Relaxed crystal structures

Sr2IrSiSe6 (Cmmm), relaxed in r2SCAN:
{"group": "Cmmm", "cell": {"a": 8.224, "b": 15.112, "c": 3.801}, "sites": [["Sr", "4e", 0.25, 0.25, 0], ["Ir", "2c", 0.5, 0, 0.5], ["Si", "2a", 0, 0, 0], ["Se", "4g", 0.3077, 0, 0], ["Se", "4j", 0, 0.1139, 0.5], ["Se", "4j", 0, 0.3324, 0.5]]}

Sr2IrSiSe6 (P21), relaxed in r2SCAN:
{"group": "P2_1", "cell": {"a": 6.492, "b": 7.753, "c": 10.988, "beta": 107.17}, "sites": [["Ir", "2a", -0.0321, 0, -0.0061], ["Se", "2a", 0.236, 0.231, 1.0035], ["Se", "2a", 0.7339, 0.2681, -0.0551], ["Se", "2a", -0.0436, 0.0222, 0.2174], ["Se", "2a", 0.1069, 0.4859, 0.2499], ["Si", "2a", 0.2023, 0.2148, 0.3323], ["Se", "2a", 0.1897, 0.1808, 0.5348], ["Se", "2a", 0.5394, 0.1448, 0.3309], ["Sr", "2a", 0.6005, 0.4624, 0.1748], ["Sr", "2a", 0.3148, 0.8086, 0.4049]]}

Sr2IrSiSe6 (P-1), relaxed in r2SCAN:
{"group": "P-1", "cell": {"a": 6.521, "b": 7.555, "c": 21.96, "alpha": 88.28, "beta": 86.11, "gamma": 74.1}, "sites": [["Ir", "2i", 0.1623, 0.0832, 0.0534], ["Ir", "2i", 0.1568, 0.5805, 0.0548], ["Se", "2i", 0.8969, 0.3903, 0.055], ["Se", "2i", 0.8923, 0.8971, 0.0577], ["Se", "2i", 0.4149, 0.2716, 0.0528], ["Se", "2i", 0.4093, 0.7708, 0.0482], ["Se", "2i", 0.2303, 0.0445, 0.1681], ["Se", "2i", 0.1571, 0.5768, 0.1744], ["Si", "2i", 0.2957, 0.286, 0.2166], ["Se", "2i", 0.6524, 0.2522, 0.2188], ["Se", "2i", 0.1242, 0.3097, 0.3137], ["Sr", "2i", 0.6579, 0.6455, 0.1591], ["Sr", "2i", 0.0213, 0.9233, 0.2835], ["Se", "2i", 0.5979, 0.7878, 0.2938], ["Sr", "2i", 0.5433, 0.412, 0.3438], ["Si", "2i", 0.5543, 0.8113, 0.3968], ["Se", "2i", 0.7451, 0.5629, 0.4489], ["Se", "2i", 0.6343, 1.0677, 0.4277], ["Se", "2i", 0.2062, 0.8019, 0.4136], ["Sr", "2i", 0.1183, 0.2006, 0.4603]]}

Sr2IrSiSe6 (P21), relaxed in r2SCAN:
{"group": "P2_1", "cell": {"a": 6.719, "b": 7.454, "c": 45.379, "beta": 74.56}, "sites": [["Se", "2a", 0.9532, -0.1568, 0.0299], ["Se", "2a", 0.9542, 0.3439, 0.0297], ["Se", "2a", 0.4545, 0.0927, 0.0295], ["Se", "2a", 0.4527, 0.5935, 0.0297], ["Ir", "2a", 0.2396, -0.1579, 0.0544], ["Ir", "2a", 0.2368, 0.3441, 0.0542], ["Ir", "2a", 0.7388, 0.0927, 0.0543], ["Ir", "2a", 0.7407, 0.5948, 0.0544], ["Se", "2a", 0.5134, -0.1572, 0.0843], ["Se", "2a", 0.515, 0.3447, 0.084], ["Se", "2a", 0.0146, 0.0951, 0.0842], ["Se", "2a", 0.0154, 0.5914, 0.0843], ["Sr", "2a", 0.5923, 0.1488, 0.1432], ["Se", "2a", 0.6932, 0.7625, 0.1507], ["Se", "2a", 0.1209, 0.5153, 0.1702], ["Se", "2a", 0.1434, 0.0148, 0.1652], ["Si", "2a", 0.9333, 0.7679, 0.1774], ["Se", "2a", 0.7647, 0.8206, 0.2277], ["Sr", "2a", 0.9411, 0.2369, 0.2239], ["Sr", "2a", 0.7017, 0.6794, 0.2934], ["Se", "2a", 0.5862, 0.2747, 0.2852], ["Se", "2a", 0.1807, 0.0166, 0.2632], ["Se", "2a", 0.1388, 0.5, 0.2702], ["Si", "2a", 0.3698, 0.2718, 0.2545], ["Se", "2a", 0.5371, 0.3275, 0.2053], ["Sr", "2a", 0.3459, 0.7305, 0.2114], ["Sr", "2a", 0.1451, 0.196, 0.3281], ["Se", "2a", 0.282, 0.7959, 0.3377], ["Se", "2a", 0.6808, 0.532, 0.3598], ["Se", "2a", 0.7271, 0.0185, 0.3558], ["Si", "2a", 0.496, 0.7905, 0.3688], ["Se", "2a", 0.3229, 0.8394, 0.4181], ["Sr", "2a", 0.5065, 0.2493, 0.413], ["Sr", "2a", 0.2815, 0.6961, 0.4834], ["Se", "2a", 0.1505, 0.2956, 0.4737], ["Se", "2a", 0.7522, 0.0319, 0.4513], ["Se", "2a", 0.7051, 0.5174, 0.4565], ["Si", "2a", 0.9376, 0.2901, 0.4424], ["Se", "2a", 1.1097, 0.3409, 0.3932], ["Sr", "2a", 0.9254, 0.7485, 0.3985]]}

IrSe2 (P-3m1), relaxed in r2SCAN:
{"group": "P-3m1", "cell": {"a": 3.803, "c": 10.699}, "sites": [["Se", "2c", 0, 0, 0.118], ["Ir", "2d", "1/3", "2/3", 0.216], ["Se", "2d", "2/3", "1/3", 0.3392]]}

Sr2IrSiSe6 (P21), relaxed in r2SCAN:
{"group": "P2_1", "cell": {"a": 7.987, "b": 7.534, "c": 36.159, "beta": 82.25}, "sites": [["Ir", "2a", 0.1705, 0.25, 0.0491], ["Ir", "2a", 0.1627, 0.7494, 0.0497], ["Ir", "2a", 0.6772, 0.0047, 0.0522], ["Ir", "2a", 0.679, 0.5016, 0.0524], ["Se", "2a", 0.4889, 0.2532, 0.0371], ["Se", "2a", 0.4874, 0.7508, 0.0378], ["Se", "2a", 0.8589, 0.2511, 0.0701], ["Se", "2a", 0.8545, 0.7546, 0.073], ["Se", "2a", 0.1572, 0.0007, 0.0079], ["Se", "2a", 0.156, 0.5002, 0.0079], ["Se", "2a", 0.1686, -0.0008, 0.0954], ["Se", "2a", 0.1566, 0.4975, 0.0955], ["Se", "2a", 0.5753, 0.0106, 0.1264], ["Se", "2a", 0.607, 0.5081, 0.1251], ["Si", "2a", 0.4829, 0.2708, 0.1578], ["Se", "2a", 0.2135, 0.3201, 0.1822], ["Se", "2a", 0.6142, 0.2696, 0.211], ["Sr", "2a", 0.2877, 0.7308, 0.1518], ["Sr", "2a", 0.9063, 0.181, 0.1524], ["Si", "2a", 0.0498, 0.7788, 0.2455], ["Se", "2a", 0.9825, 0.5175, 0.2755], ["Se", "2a", 0.939, 0.9937, 0.2858], ["Se", "2a", 0.3316, 0.8303, 0.2321], ["Se", "2a", 0.9247, 0.792, 0.1926], ["Sr", "2a", 0.2673, 0.2224, 0.2638], ["Sr", "2a", 0.6464, 0.6349, 0.2506], ["Si", "2a", 0.317, 0.2761, 0.3621], ["Se", "2a", 0.3877, 0.0177, 0.3317], ["Se", "2a", 0.4354, 0.4886, 0.3214], ["Se", "2a", 0.0399, 0.3353, 0.3774], ["Se", "2a", 0.4435, 0.2878, 0.4151], ["Sr", "2a", 0.1053, 0.7246, 0.3431], ["Sr", "2a", 0.725, 0.1589, 0.3537], ["Si", "2a", 0.8705, 0.7729, 0.4411], ["Se", "2a", 0.8, 0.5163, 0.4727], ["Se", "2a", 0.7504, 0.9888, 0.4807], ["Se", "2a", 0.1472, 0.8329, 0.4258], ["Se", "2a", 0.7426, 0.7776, 0.3885], ["Sr", "2a", 0.0829, 0.2247, 0.4598], ["Sr", "2a", 0.4612, 0.6675, 0.4522]]}

Sr2IrSiSe6 (P21), relaxed in r2SCAN:
{"group": "P2_1", "cell": {"a": 8.175, "b": 7.368, "c": 34.601, "beta": 92.85}, "sites": [["Ir", "2a", 0.1998, 0.2505, 0.0542], ["Ir", "2a", 0.2024, 0.75, 0.0533], ["Ir", "2a", 0.7269, -0.0006, 0.0528], ["Ir", "2a", 0.7249, 0.4957, 0.0519], ["Se", "2a", 0.5199, 0.2474, 0.0377], ["Se", "2a", 0.5178, 0.7486, 0.0373], ["Se", "2a", 0.9155, 0.2496, 0.0756], ["Se", "2a", 0.9164, 0.7464, 0.0735], ["Se", "2a", 0.1593, 0.001, 0.0099], ["Se", "2a", 0.1605, 0.4989, 0.0096], ["Se", "2a", 0.2294, -0.002, 0.1028], ["Se", "2a", 0.2194, 0.5059, 0.1043], ["Si", "2a", 0.6745, 0.2423, 0.1598], ["Se", "2a", 0.6905, -0.0208, 0.1255], ["Se", "2a", 0.6433, 0.496, 0.122], ["Se", "2a", 0.9115, 0.272, 0.1965], ["Se", "2a", 0.4479, 0.238, 0.1941], ["Sr", "2a", 0.4222, 0.7737, 0.1614], ["Sr", "2a", 0.9405, 0.6713, 0.1636], ["Si", "2a", 0.4441, 0.734, 0.2646], ["Se", "2a", 0.446, 0.4742, 0.3005], ["Se", "2a", 0.4467, 0.9559, 0.311], ["Se", "2a", 0.2004, 0.7671, 0.2297], ["Se", "2a", 0.6739, 0.7669, 0.2317], ["Sr", "2a", 0.6934, 0.1928, 0.2657], ["Sr", "2a", 0.1949, 0.1865, 0.2594], ["Si", "2a", 0.9696, 0.2348, 0.3524], ["Se", "2a", 0.9661, -0.0247, 0.3163], ["Se", "2a", 0.9647, 0.4564, 0.306], ["Se", "2a", 0.2075, 0.2664, 0.3885], ["Se", "2a", 0.7428, 0.2761, 0.386], ["Sr", "2a", 0.7191, 0.6958, 0.3509], ["Sr", "2a", 0.2163, 0.6826, 0.3578], ["Si", "2a", 0.736, 0.7345, 0.4562], ["Se", "2a", 0.7403, 0.475, 0.4923], ["Se", "2a", 0.7403, 0.9563, 0.5026], ["Se", "2a", 0.4983, 0.766, 0.4201], ["Se", "2a", 0.9629, 0.776, 0.4226], ["Sr", "2a", 0.9868, 0.1958, 0.4577], ["Sr", "2a", 0.4897, 0.1828, 0.4506]]}

Sr2IrSiSe6 (P21), relaxed in r2SCAN:
{"group": "P2_1", "cell": {"a": 8.069, "b": 7.479, "c": 35.448, "beta": 84.79}, "sites": [["Ir", "2a", 0.1802, 0.25, 0.0503], ["Ir", "2a", 0.1725, 0.7492, 0.0506], ["Ir", "2a", 0.6893, 0.0042, 0.0528], ["Ir", "2a", 0.6913, 0.5022, 0.0531], ["Se", "2a", 0.4966, 0.253, 0.0376], ["Se", "2a", 0.4959, 0.7509, 0.0382], ["Se", "2a", 0.8743, 0.2512, 0.071], ["Se", "2a", 0.8714, 0.7543, 0.074], ["Se", "2a", 0.1583, 0.0007, 0.0081], ["Se", "2a", 0.1567, 0.4999, 0.0081], ["Se", "2a", 0.1908, 0.9976, 0.0973], ["Se", "2a", 0.179, 0.4989, 0.0977], ["Se", "2a", 0.6035, 0.007, 0.1272], ["Se", "2a", 0.6305, 0.5094, 0.127], ["Si", "2a", 0.5174, 0.2669, 0.1594], ["Se", "2a", 0.2565, 0.3179, 0.1856], ["Se", "2a", 0.6597, 0.2478, 0.2123], ["Sr", "2a", 0.3169, 0.7333, 0.1571], ["Sr", "2a", 0.944, 0.1871, 0.1536], ["Si", "2a", 0.1225, 0.789, 0.2585], ["Se", "2a", 0.0357, 0.5253, 0.2856], ["Se", "2a", 0.0564, 0.9933, 0.3046], ["Se", "2a", 0.3967, 0.82, 0.2379], ["Se", "2a", 0.9898, 0.8349, 0.2041], ["Sr", "2a", 0.3338, 0.2353, 0.2691], ["Sr", "2a", 0.7218, 0.6151, 0.2435], ["Si", "2a", 0.562, 0.2694, 0.3555], ["Se", "2a", 0.6025, 0.0362, 0.3156], ["Se", "2a", 0.5272, 0.5189, 0.3186], ["Se", "2a", 0.7771, 0.3176, 0.3908], ["Se", "2a", 0.3074, 0.2432, 0.388], ["Sr", "2a", 0.3128, 0.8375, 0.3563], ["Sr", "2a", 0.8117, 0.7159, 0.3571], ["Si", "2a", 0.2654, 0.7598, 0.4563], ["Se", "2a", 0.2461, 0.5012, 0.4908], ["Se", "2a", 0.2401, 0.976, 0.5022], ["Se", "2a", 0.0413, 0.7942, 0.4219], ["Se", "2a", 0.5209, 0.794, 0.4255], ["Sr", "2a", 0.514, 0.214, 0.4583], ["Sr", "2a", 0.018, 0.2078, 0.4526]]}

Sr2IrSiSe6 (P-1), relaxed in r2SCAN:
{"group": "P-1", "cell": {"a": 8.868, "b": 7.472, "c": 33.49, "alpha": 93.68, "beta": 93.29, "gamma": 90.08}, "sites": [["Ir", "2i", 0.1513, 0.1327, 0.0271], ["Ir", "2i", 0.1536, 0.6333, 0.0271], ["Ir", "2i", 0.4847, 0.3991, 0.0744], ["Ir", "2i", 0.486, 0.8925, 0.0736], ["Se", "2i", 0.9764, 0.389, 0.0424], ["Se", "2i", 0.975, 0.8853, 0.0414], ["Se", "2i", 0.308, 0.1517, 0.0958], ["Se", "2i", 0.3079, 0.6524, 0.0942], ["Se", "2i", 0.3149, 0.3805, 0.0153], ["Se", "2i", 0.3119, 0.8793, 0.0154], ["Se", "2i", 0.6442, 0.142, 0.0567], ["Se", "2i", 0.6457, 0.6399, 0.0571], ["Se", "2i", 0.6436, 0.3933, 0.1396], ["Se", "2i", 0.6651, 0.9171, 0.1349], ["Si", "2i", 0.6685, 0.6717, 0.1727], ["Se", "2i", 0.4639, 0.7129, 0.2094], ["Se", "2i", 0.8927, 0.7063, 0.2043], ["Sr", "2i", 0.9497, 0.1729, 0.122], ["Sr", "2i", 0.448, 0.1246, 0.1907], ["Si", "2i", 0.9535, 0.2113, 0.2653], ["Se", "2i", 0.9836, 0.9666, 0.303], ["Se", "2i", 0.9934, 0.4421, 0.3137], ["Se", "2i", 0.1134, 0.2327, 0.214], ["Se", "2i", 0.7051, 0.2468, 0.2495], ["Sr", "2i", 0.7124, 0.6731, 0.2805], ["Sr", "2i", 0.1879, 0.6517, 0.2605], ["Si", "2i", 0.4491, 0.7415, 0.3541], ["Se", "2i", 0.4355, 0.4699, 0.3189], ["Se", "2i", 0.4333, 0.9514, 0.3076], ["Se", "2i", 0.2581, 0.7905, 0.3955], ["Se", "2i", 0.6865, 0.7808, 0.3835], ["Sr", "2i", 0.7055, 0.1954, 0.3465], ["Sr", "2i", 0.2226, 0.1865, 0.3623], ["Si", "2i", 0.7497, 0.2611, 0.4568], ["Se", "2i", 0.7663, 0.0179, 0.4947], ["Se", "2i", 0.7679, 0.5022, 0.5028], ["Se", "2i", 0.9445, 0.2842, 0.4166], ["Se", "2i", 0.5183, 0.2873, 0.4257], ["Sr", "2i", 0.503, 0.7321, 0.4633], ["Sr", "2i", 0.9816, 0.7152, 0.4498]]}

Sr2IrSiSe6 (P-1), relaxed in r2SCAN:
{"group": "P-1", "cell": {"a": 6.654, "b": 7.493, "c": 22.239, "alpha": 89.78, "beta": 90.06, "gamma": 73.35}, "sites": [["Sr", "2i", 0.0405, 0.4427, 0.2648], ["Sr", "2i", 0.1486, 0.6704, 0.4462], ["Sr", "2i", 0.3155, 0.8492, 0.8401], ["Sr", "2i", 0.4573, 0.054, 0.6515], ["Ir", "2i", 0.1683, 0.0811, 0.0535], ["Ir", "2i", 0.1759, 0.5832, 0.0519], ["Si", "2i", 0.1895, 0.7008, 0.6085], ["Si", "2i", 0.3252, 0.7946, 0.2153], ["Se", "2i", 0.0888, 0.1061, 0.9453], ["Se", "2i", 0.0917, 0.599, 0.9428], ["Se", "2i", 0.1602, 0.2794, 0.3904], ["Se", "2i", 0.166, 0.8022, 0.3073], ["Se", "2i", 0.178, 0.0842, 0.1711], ["Se", "2i", 0.241, 0.9272, 0.5478], ["Se", "2i", 0.2797, 0.5457, 0.1634], ["Se", "2i", 0.3308, 0.2193, 0.7761], ["Se", "2i", 0.3244, 0.4145, 0.5637], ["Se", "2i", 0.339, 0.7029, 0.7008], ["Se", "2i", 0.4196, 0.2671, 0.0476], ["Se", "2i", 0.4251, 0.7708, 0.0514]]}
